Relaxed structures from a DFT study of CH2CCH2 adsorbed on Ni-terminated δ-Ni2Si(100) (axes b < a < c)

They can include metastable forms and reference structures, such as a clean host or a free molecule. Learned potentials proposed many of the starting structures, and made any amorphous part.

A slab (C3H4Ni48Si24), relaxed in rev-vdW-DF2 with the first 32 atoms held:
79
Lattice="10.2355 0 0 -0.551 10.2207 0 0 0 22.5" pbc="T T F"
Ni 0.311 1.679 6
Ni 7.85 4.234 6
Ni 5.154 6.789 6
Ni 2.457 9.344 6
Ni 4.737 0.949 6.646
Ni 2.041 3.504 6.646
Ni 9.58 6.059 6.646
Ni 6.883 8.614 6.646
Si 9.008 0.055 6.872
Si 6.311 2.61 6.872
Si 3.615 5.165 6.872
Si 0.918 7.72 6.872
Si 2.542 1.332 7.232
Si -0.155 3.887 7.232
Si 7.384 6.443 7.232
Si 4.687 8.998 7.232
Ni 8.507 2.226 7.459
Ni 5.81 4.782 7.459
Ni 3.114 7.337 7.459
Ni 0.417 9.892 7.459
Ni 6.777 0.401 8.104
Ni 4.081 2.956 8.104
Ni 1.384 5.511 8.104
Ni 8.923 8.067 8.104
Ni 0.762 2.154 8.508
Ni 8.3 4.709 8.508
Ni 5.604 7.264 8.508
Ni 2.907 9.819 8.508
Ni 9.268 0.329 9.154
Ni 6.571 2.884 9.154
Ni 3.874 5.439 9.154
Ni 1.178 7.994 9.154
Si 4.987 1.226 9.323
Si 7.131 8.873 9.281
Si 2.296 3.783 9.366
Si 9.848 6.319 9.356
Si 8.752 2.493 9.741
Si 6.05 5.024 9.796
Si 3.344 7.584 9.795
Si 0.662 10.141 9.774
Ni 2.781 1.586 9.934
Ni 7.629 6.681 9.92
Ni 4.918 9.255 9.925
Ni 0.083 4.138 9.973
Ni 4.487 3.423 10.534
Ni 1.817 5.953 10.541
Ni 9.397 8.484 10.528
Ni 7.191 0.914 10.55
Ni 0.304 1.687 11.023
Ni 5.208 6.847 11.043
Ni 7.904 4.165 11.105
Ni 2.428 9.378 11.085
Ni 6.863 8.606 11.502
Ni 4.742 0.907 11.556
Ni 1.999 3.449 11.6
Ni 9.536 6.057 11.603
Si 8.967 0.024 11.849
Si 6.264 2.556 12.147
Ni 5.784 4.776 12.219
Ni 3.11 7.297 12.225
Si 0.866 7.646 12.246
Si 2.543 1.29 12.254
Si -0.189 3.861 12.315
Si 3.536 5.07 12.288
Si 7.371 6.452 12.251
Si 4.684 8.989 12.275
Ni 0.362 9.873 12.379
Ni 8.518 2.159 12.535
Ni 4.069 2.893 12.876
Ni 1.345 5.471 12.893
Ni 8.879 8.119 12.922
Ni 6.775 0.363 12.956
C 8.55 0.797 13.966
C 9.111 9.992 14
H 0.384 0.233 14.328
H 8.896 9.137 14.701
C 7.481 0.702 14.873
H 6.888 1.581 15.137
H 6.912 10.105 15.605

A slab (C3H4Ni48Si24), relaxed in rev-vdW-DF2 with the first 32 atoms held:
79
Lattice="10.2355 0 0 -0.551 10.2207 0 0 0 22.5" pbc="T T F"
Ni 0.311 1.679 6
Ni 7.85 4.234 6
Ni 5.154 6.789 6
Ni 2.457 9.344 6
Ni 4.737 0.949 6.646
Ni 2.041 3.504 6.646
Ni 9.58 6.059 6.646
Ni 6.883 8.614 6.646
Si 9.008 0.055 6.872
Si 6.311 2.61 6.872
Si 3.615 5.165 6.872
Si 0.918 7.72 6.872
Si 2.542 1.332 7.232
Si -0.155 3.887 7.232
Si 7.384 6.443 7.232
Si 4.687 8.998 7.232
Ni 8.507 2.226 7.459
Ni 5.81 4.782 7.459
Ni 3.114 7.337 7.459
Ni 0.417 9.892 7.459
Ni 6.777 0.401 8.104
Ni 4.081 2.956 8.104
Ni 1.384 5.511 8.104
Ni 8.923 8.067 8.104
Ni 0.762 2.154 8.508
Ni 8.3 4.709 8.508
Ni 5.604 7.264 8.508
Ni 2.907 9.819 8.508
Ni 9.268 0.329 9.154
Ni 6.571 2.884 9.154
Ni 3.874 5.439 9.154
Ni 1.178 7.994 9.154
Si 9.831 6.317 9.215
Si 4.998 1.224 9.353
Si 2.309 3.77 9.375
Si 7.131 8.901 9.366
Si 8.731 2.455 9.804
Si 6.028 5.017 9.795
Si 3.348 7.575 9.777
Si 0.635 10.14 9.783
Ni 2.78 1.583 9.939
Ni 0.082 4.118 9.898
Ni 7.614 6.696 9.876
Ni 4.921 9.248 9.941
Ni 7.197 0.836 10.546
Ni 4.494 3.399 10.545
Ni 1.834 5.905 10.56
Ni 9.274 8.545 10.583
Ni 0.375 1.734 11.038
Ni 5.198 6.849 11.032
Ni 2.507 9.41 11.04
Ni 7.852 4.236 11.092
Ni 9.556 6.015 11.386
Ni 4.734 0.946 11.584
Ni 1.981 3.529 11.636
Ni 6.9 8.572 11.626
Si 0.905 7.727 11.804
Ni 8.511 2.148 12.239
Si -0.204 3.894 12.23
Ni 5.734 4.774 12.236
Si 7.359 6.4 12.16
Ni 3.11 7.319 12.212
Ni 0.386 9.885 12.234
Si 2.533 1.335 12.268
Si 6.27 2.565 12.286
Si 3.484 5.094 12.347
Si 4.686 8.996 12.269
Si 8.393 10.125 12.389
Ni 6.744 0.375 12.916
Ni 4.05 2.921 12.911
Ni 1.18 5.685 12.998
Ni 9.055 7.811 13.004
C -0.04 6.745 14.247
H 8.314 5.648 14.415
H 1.942 7.607 14.548
C 8.868 6.564 14.643
C 1.245 6.796 14.77
H 8.52 7.099 15.535
H 1.458 6.223 15.68

A slab (C3H4Ni48Si24), relaxed in rev-vdW-DF2 with the first 32 atoms held:
79
Lattice="10.2355 0 0 -0.551 10.2207 0 0 0 22.5" pbc="T T F"
Ni 0.311 1.679 6
Ni 7.85 4.234 6
Ni 5.154 6.789 6
Ni 2.457 9.344 6
Ni 4.737 0.949 6.646
Ni 2.041 3.504 6.646
Ni 9.58 6.059 6.646
Ni 6.883 8.614 6.646
Si 9.008 0.055 6.872
Si 6.311 2.61 6.872
Si 3.615 5.165 6.872
Si 0.918 7.72 6.872
Si 2.542 1.332 7.232
Si -0.155 3.887 7.232
Si 7.384 6.443 7.232
Si 4.687 8.998 7.232
Ni 8.507 2.226 7.459
Ni 5.81 4.782 7.459
Ni 3.114 7.337 7.459
Ni 0.417 9.892 7.459
Ni 6.777 0.401 8.104
Ni 4.081 2.956 8.104
Ni 1.384 5.511 8.104
Ni 8.923 8.067 8.104
Ni 0.762 2.154 8.508
Ni 8.3 4.709 8.508
Ni 5.604 7.264 8.508
Ni 2.907 9.819 8.508
Ni 9.268 0.329 9.154
Ni 6.571 2.884 9.154
Ni 3.874 5.439 9.154
Ni 1.178 7.994 9.154
Si 9.828 6.309 9.221
Si 7.131 8.9 9.349
Si 4.993 1.231 9.366
Si 2.307 3.765 9.386
Si 0.658 10.155 9.732
Si 8.743 2.462 9.81
Si 6.027 5.023 9.793
Si 3.36 7.581 9.771
Ni 0.078 4.116 9.93
Ni 7.621 6.705 9.878
Ni 4.924 9.258 9.944
Ni 2.774 1.589 9.965
Ni 7.191 0.855 10.541
Ni 4.494 3.401 10.547
Ni 1.861 5.874 10.539
Ni 9.328 8.596 10.58
Ni 5.236 6.872 11.021
Ni 2.461 9.419 11.039
Ni 0.365 1.574 11.124
Ni 7.848 4.276 11.083
Ni 9.544 6.063 11.402
Ni 4.715 0.933 11.601
Ni 6.922 8.606 11.6
Ni 1.938 3.511 11.651
Si 0.937 7.705 11.717
Ni 8.486 2.205 12.225
Ni 5.713 4.793 12.231
Si 7.354 6.422 12.192
Ni 3.141 7.317 12.172
Si 2.494 1.302 12.289
Si 6.238 2.574 12.284
Si 10.021 3.934 12.259
Si 4.708 9 12.278
Si 8.44 10.202 12.266
Si 3.442 5.085 12.353
Ni 0.419 9.744 12.568
Ni 6.769 0.388 12.902
Ni 4.017 2.916 12.904
Ni 1.148 5.779 12.991
Ni 8.947 7.882 13.002
C 0.132 7.006 14.175
H 1.499 8.724 14.321
C 0.446 8.418 14.384
H 8.749 5.583 14.567
C 9.081 6.619 14.649
H -0.103 8.932 15.187
H 8.605 7.194 15.457

A slab (C3H4Ni48Si24), relaxed in rev-vdW-DF2 with the first 32 atoms held:
79
Lattice="10.2355 0 0 -0.551 10.2207 0 0 0 22.5" pbc="T T F"
Ni 0.311 1.679 6
Ni 7.85 4.234 6
Ni 5.154 6.789 6
Ni 2.457 9.344 6
Ni 4.737 0.949 6.646
Ni 2.041 3.504 6.646
Ni 9.58 6.059 6.646
Ni 6.883 8.614 6.646
Si 9.008 0.055 6.872
Si 6.311 2.61 6.872
Si 3.615 5.165 6.872
Si 0.918 7.72 6.872
Si 2.542 1.332 7.232
Si -0.155 3.887 7.232
Si 7.384 6.443 7.232
Si 4.687 8.998 7.232
Ni 8.507 2.226 7.459
Ni 5.81 4.782 7.459
Ni 3.114 7.337 7.459
Ni 0.417 9.892 7.459
Ni 6.777 0.401 8.104
Ni 4.081 2.956 8.104
Ni 1.384 5.511 8.104
Ni 8.923 8.067 8.104
Ni 0.762 2.154 8.508
Ni 8.3 4.709 8.508
Ni 5.604 7.264 8.508
Ni 2.907 9.819 8.508
Ni 9.268 0.329 9.154
Ni 6.571 2.884 9.154
Ni 3.874 5.439 9.154
Ni 1.178 7.994 9.154
Si 5.006 1.213 9.342
Si 2.29 3.767 9.292
Si 9.832 6.336 9.343
Si 7.141 8.89 9.37
Si 3.367 7.608 9.733
Si 8.742 2.48 9.797
Si 6.055 5.032 9.765
Si 0.65 10.135 9.792
Ni 2.786 1.574 9.915
Ni 0.086 4.15 9.932
Ni 7.623 6.689 9.948
Ni 4.927 9.253 9.961
Ni 7.213 0.843 10.537
Ni 4.553 3.388 10.532
Ni 9.323 8.524 10.535
Ni 1.825 6.055 10.562
Ni 0.368 1.735 11.042
Ni 5.128 6.776 11.031
Ni 7.801 4.261 11.095
Ni 2.493 9.288 11.078
Ni 2.026 3.488 11.516
Ni 4.694 0.942 11.58
Ni 9.581 5.998 11.58
Ni 6.825 8.55 11.602
Si 3.567 5.116 11.889
Si 2.529 1.316 12.249
Ni 8.506 2.179 12.224
Si 6.266 2.534 12.232
Si 0.851 7.657 12.168
Ni 0.377 9.876 12.21
Si -0.152 3.867 12.281
Si 7.359 6.392 12.274
Si 4.642 8.984 12.29
Si 8.366 10.17 12.291
Ni 5.734 4.754 12.419
Ni 3.121 7.304 12.539
Ni 6.727 0.362 12.889
Ni 4.053 2.945 12.922
Ni 8.894 7.995 12.883
Ni 1.413 5.48 12.97
C 4.145 4.747 14.05
C 3.038 5.777 14.023
H 3.764 3.784 14.531
H 5.032 5.07 14.628
C 3.28 7.045 14.594
H 2.453 7.679 14.922
H 4.244 7.246 15.083

A slab (C3H4Ni48Si24), relaxed in rev-vdW-DF2 with the first 32 atoms held:
79
Lattice="10.2355 0 0 -0.551 10.2207 0 0 0 22.5" pbc="T T F"
Ni 0.311 1.679 6
Ni 7.85 4.234 6
Ni 5.154 6.789 6
Ni 2.457 9.344 6
Ni 4.737 0.949 6.646
Ni 2.041 3.504 6.646
Ni 9.58 6.059 6.646
Ni 6.883 8.614 6.646
Si 9.008 0.055 6.872
Si 6.311 2.61 6.872
Si 3.615 5.165 6.872
Si 0.918 7.72 6.872
Si 2.542 1.332 7.232
Si -0.155 3.887 7.232
Si 7.384 6.443 7.232
Si 4.687 8.998 7.232
Ni 8.507 2.226 7.459
Ni 5.81 4.782 7.459
Ni 3.114 7.337 7.459
Ni 0.417 9.892 7.459
Ni 6.777 0.401 8.104
Ni 4.081 2.956 8.104
Ni 1.384 5.511 8.104
Ni 8.923 8.067 8.104
Ni 0.762 2.154 8.508
Ni 8.3 4.709 8.508
Ni 5.604 7.264 8.508
Ni 2.907 9.819 8.508
Ni 9.268 0.329 9.154
Ni 6.571 2.884 9.154
Ni 3.874 5.439 9.154
Ni 1.178 7.994 9.154
Si 4.976 1.216 9.211
Si 9.839 6.334 9.344
Si 2.296 3.771 9.391
Si 7.153 8.884 9.369
Si 8.75 2.454 9.792
Si 6.041 5.033 9.777
Si 3.33 7.577 9.784
Si 0.63 10.13 9.79
Ni 0.077 4.138 9.925
Ni 7.617 6.685 9.93
Ni 4.931 9.254 9.869
Ni 2.769 1.572 9.964
Ni 4.475 3.44 10.548
Ni 1.806 5.926 10.539
Ni 9.32 8.495 10.535
Ni 7.234 0.807 10.58
Ni 7.903 4.266 11.042
Ni 5.185 6.851 11.021
Ni 0.37 1.738 11.064
Ni 2.477 9.399 11.07
Ni 4.758 1 11.389
Ni 2.064 3.396 11.648
Ni 9.564 6.045 11.573
Ni 6.813 8.611 11.614
Si 6.334 2.63 11.987
Si 4.606 8.996 12.144
Ni 8.508 2.175 12.248
Si -0.149 3.868 12.25
Ni 5.794 4.819 12.209
Ni 3.072 7.3 12.207
Ni 0.318 9.87 12.199
Si 3.54 5.094 12.259
Si 7.383 6.447 12.258
Si 0.844 7.669 12.284
Si 8.289 10.183 12.345
Si 2.595 1.174 12.374
Ni 4.233 2.966 12.92
Ni 1.346 5.477 12.885
Ni 8.876 8.031 12.909
Ni 6.442 0.447 12.987
C 3.663 1.331 13.99
C 4.794 0.385 14.233
H 3.868 9.591 14.45
C 3.509 2.483 14.782
H 2.553 3.012 14.811
H 5.436 0.712 15.077
H 4.179 2.662 15.63
